Relaxed point defects in Ga2LiNaMg4Te8 (P-42m)

Each is one defect in a periodic cell, named by the atoms that it adds and removes. Nearby atoms may have rearranged, and its site needn't be the most stable one. Unless it was free, the lattice is the bulk crystal's, which may come from another functional.

Li in place of one Mg atom (Ga16Li9Mg31Na8Te64, charge -1), relaxed in r2SCAN+rVV10:
128
Lattice="0 13.1409 -12.0968 13.1409 0 -12.0968 -13.1409 0 -12.0968" pbc="T T T"
Mg -0.008 9.872 -33.223
Te 1.727 11.42 -31.681
Li 0 6.569 -30.23
Ga 3.274 9.871 -30.25
Li -6.567 13.139 -30.236
Te 1.732 8.304 -28.808
Te -1.727 11.411 -28.808
Te 4.841 11.414 -28.808
Mg -0.005 9.853 -27.264
Te 1.484 5.094 -25.733
Te -1.493 8.072 -25.745
Te 5.076 8.069 -25.748
Te 1.498 11.649 -25.745
Te 8.064 11.642 -25.749
Te -5.081 11.653 -25.739
Ga 0.043 0.015 -24.155
Ga -6.558 6.564 -24.196
Ga -0.044 6.553 -24.155
Ga 6.556 6.565 -24.195
Na -9.855 9.86 -24.196
Na -3.285 9.856 -24.196
Na 3.289 9.86 -24.193
Ga -0.002 13.137 -24.2
Na -3.224 3.304 -24.144
Na 3.226 3.267 -24.145
Te 5.064 5.085 -22.653
Te 1.504 8.076 -22.666
Te 8.06 8.061 -22.654
Te 11.637 11.636 -22.662
Te 5.082 11.651 -22.652
Te 1.444 1.509 -22.599
Te -1.444 5.062 -22.596
Te -5.08 8.067 -22.644
Te -8.063 11.647 -22.64
Te -1.49 11.645 -22.642
Mg 3.255 0.033 -21.16
Mg -3.26 6.539 -21.163
Mg -3.251 0.015 -21.09
Mg -6.546 3.282 -21.125
Li 0.001 3.283 -21.113
Mg 6.548 3.284 -21.126
Mg -9.851 6.571 -21.124
Mg 3.25 6.556 -21.094
Mg 9.852 6.573 -21.123
Mg 0.007 9.832 -21.124
Mg -6.572 9.854 -21.125
Mg 6.57 9.854 -21.122
Mg -3.292 13.137 -21.124
Mg 3.287 13.135 -21.121
Te 4.834 1.729 -19.581
Te -1.704 1.753 -19.627
Te -4.836 4.84 -19.581
Te 1.705 4.816 -19.629
Te 8.296 4.838 -19.587
Te -8.305 8.305 -19.578
Te -1.73 8.285 -19.582
Te 4.845 8.303 -19.585
Te 11.412 8.296 -19.577
Te -4.836 11.402 -19.579
Te 1.726 11.411 -19.577
Te 8.294 11.406 -19.585
Li -0.038 0.026 -18.173
Ga -3.256 3.239 -18.191
Ga 3.254 3.33 -18.19
Li 0.03 6.519 -18.174
Li -6.564 6.565 -18.155
Ga -3.274 9.838 -18.152
Ga -9.852 3.283 -18.14
Ga 9.852 3.285 -18.14
Li 6.564 6.566 -18.142
Ga 3.283 9.847 -18.143
Ga 9.85 9.858 -18.142
Li 0 13.138 -18.134
Te -4.851 1.736 -16.71
Te 1.737 1.736 -16.726
Te 8.299 1.72 -16.711
Te -8.3 4.848 -16.711
Te -1.742 4.828 -16.72
Te 4.848 4.832 -16.709
Te 11.413 4.834 -16.702
Te -4.842 8.294 -16.712
Te 1.719 8.291 -16.718
Te 8.296 8.291 -16.708
Te -1.731 11.403 -16.712
Te 4.837 11.413 -16.708
Mg -3.293 0.006 -15.182
Mg 3.277 0.016 -15.186
Mg -6.573 3.28 -15.17
Mg 0 3.28 -15.199
Mg 6.571 3.286 -15.171
Mg -9.869 6.566 -15.16
Mg -3.28 6.555 -15.183
Mg 3.288 6.562 -15.183
Mg 9.857 6.568 -15.152
Mg -6.57 9.854 -15.178
Mg 0.005 9.851 -15.17
Mg 6.568 9.853 -15.167
Te 1.489 11.636 -13.651
Te -8.081 1.515 -13.627
Te -1.494 1.494 -13.646
Te 5.079 1.488 -13.646
Te 11.655 1.475 -13.635
Te -5.082 5.08 -13.647
Te 1.492 5.071 -13.648
Te 8.076 5.052 -13.627
Te -1.5 8.061 -13.646
Te 5.076 8.055 -13.642
Ga -6.586 0.004 -12.098
Ga 6.584 0.005 -12.098
Na -3.288 3.288 -12.104
Na 3.29 3.283 -12.103
Ga 0.002 6.572 -12.105
Na -3.288 9.855 -12.097
Te -5.078 1.497 -10.555
Te 1.495 1.492 -10.554
Te 8.079 1.484 -10.557
Te -1.494 5.077 -10.554
Te 5.08 5.072 -10.552
Te 1.492 8.064 -10.549
Mg 0 3.283 -9.026
Te -1.73 1.726 -7.483
Te 4.844 1.729 -7.489
Te 1.729 4.842 -7.483
Li -6.576 0.001 -6.059
Te 1.728 1.733 -4.606
Mg -3.272 0.002 -3.064
Mg 3.281 -0.001 -3.056
Mg 0.001 3.283 -3.037

Mg in place of one Ga atom (Ga15Li8Mg33Na8Te64, charge -1), relaxed in r2SCAN+rVV10:
128
Lattice="0 13.1409 -12.0968 13.1409 0 -12.0968 -13.1409 0 -12.0968" pbc="T T T"
Mg 0.011 9.853 -33.227
Te 1.745 11.406 -31.703
Li -0.006 13.131 -30.251
Ga 3.285 9.862 -30.243
Li 6.576 13.134 -30.223
Te 1.727 8.296 -28.81
Te -1.729 11.41 -28.826
Te 4.821 11.406 -28.781
Mg 0.001 9.862 -27.27
Te -1.503 8.072 -25.761
Te -5.067 11.637 -25.763
Te 1.496 5.074 -25.723
Te 5.079 8.05 -25.736
Te 1.485 11.611 -25.696
Te 8.063 11.648 -25.74
Ga 0.018 0.018 -24.166
Ga -6.552 6.587 -24.185
Ga -0.015 6.587 -24.199
Ga 6.553 6.552 -24.167
Na -3.282 9.858 -24.192
Na 3.317 9.856 -24.192
Ga -6.554 13.124 -24.2
Ga -0.016 13.123 -24.185
Na 3.286 3.286 -24.15
Te -1.528 5.084 -22.692
Te 1.488 8.1 -22.692
Te 8.066 8.065 -22.651
Te -8.055 11.61 -22.691
Te 5.079 11.662 -22.652
Te 1.496 1.493 -22.603
Te 5.078 5.076 -22.603
Te -5.063 8.074 -22.624
Te -1.5 11.636 -22.62
Te 11.647 11.647 -22.649
Mg -3.287 0.011 -21.13
Mg -6.57 3.293 -21.129
Mg 0.002 3.356 -21.119
Mg -9.847 6.57 -21.128
Mg -3.274 6.569 -21.114
Mg 3.215 6.569 -21.119
Mg 9.857 6.56 -21.13
Mg 0.002 9.842 -21.113
Mg -6.569 9.863 -21.115
Mg 6.561 9.855 -21.13
Mg -3.295 13.139 -21.115
Te 4.939 1.63 -19.603
Te -1.733 1.745 -19.607
Te -4.844 4.843 -19.578
Te 8.306 4.823 -19.608
Te 1.632 4.939 -19.606
Te -8.295 8.295 -19.578
Te -1.724 8.295 -19.557
Te 4.827 8.304 -19.607
Te 11.414 8.297 -19.598
Te -4.843 11.413 -19.56
Te 1.728 11.412 -19.577
Te 8.301 11.41 -19.598
Li 6.58 6.573 -18.156
Ga 9.857 9.854 -18.157
Ga -3.277 3.284 -18.147
Mg 3.285 3.285 -18.149
Li -6.566 6.571 -18.134
Li 0 6.572 -18.123
Ga 3.29 9.849 -18.145
Ga -3.284 9.855 -18.137
Li 0 13.135 -18.134
Li 6.576 13.137 -18.148
Te 1.631 1.633 -16.691
Te -4.842 1.726 -16.713
Te 8.306 1.748 -16.686
Te -8.3 4.839 -16.704
Te -1.734 4.822 -16.684
Te 11.415 4.842 -16.713
Te 4.938 4.938 -16.691
Te -4.84 8.3 -16.693
Te 1.75 8.305 -16.684
Te 8.299 8.297 -16.73
Te -1.73 11.41 -16.692
Te 4.848 11.415 -16.711
Mg -3.276 0 -15.174
Mg 3.21 0.003 -15.174
Mg 0.002 3.211 -15.171
Mg -6.57 3.274 -15.162
Mg 6.568 3.358 -15.174
Mg -9.864 6.569 -15.162
Mg -3.285 6.559 -15.163
Mg 3.359 6.568 -15.173
Mg 9.848 6.569 -15.174
Mg 6.572 9.844 -15.174
Mg -6.582 9.855 -15.162
Mg 0.012 9.855 -15.162
Te 5.076 1.493 -13.691
Te 1.494 5.077 -13.69
Te -8.066 1.495 -13.626
Te -1.529 1.485 -13.597
Te 11.662 1.491 -13.639
Te -5.09 5.078 -13.64
Te 8.099 5.085 -13.601
Te -1.493 8.064 -13.643
Te 5.086 8.098 -13.598
Te 1.492 11.661 -13.64
Ga 6.552 0.019 -12.125
Na -3.284 3.317 -12.095
Na 3.286 3.286 -12.141
Na 9.858 3.257 -12.099
Ga 0.019 6.553 -12.124
Na -3.284 9.858 -12.098
Na 3.257 9.857 -12.099
Te -5.04 1.485 -10.596
Te 1.498 1.496 -10.569
Te 8.052 1.493 -10.559
Te -1.478 5.079 -10.555
Te 5.075 5.074 -10.568
Te 1.494 8.052 -10.558
Mg -9.783 -0.001 -9.021
Mg 3.276 0 -9.031
Mg -6.571 3.211 -9.022
Mg 0.002 3.274 -9.032
Te -1.724 1.723 -7.483
Te 4.841 1.729 -7.49
Te 1.731 4.84 -7.49
Ga -3.29 3.284 -6.051
Li -0.001 6.571 -6.05
Ga 3.286 3.285 -6.05
Te 1.732 1.73 -4.608
Mg -3.285 0.011 -3.065
Mg 3.296 0 -3.065
Mg 0.002 3.293 -3.065
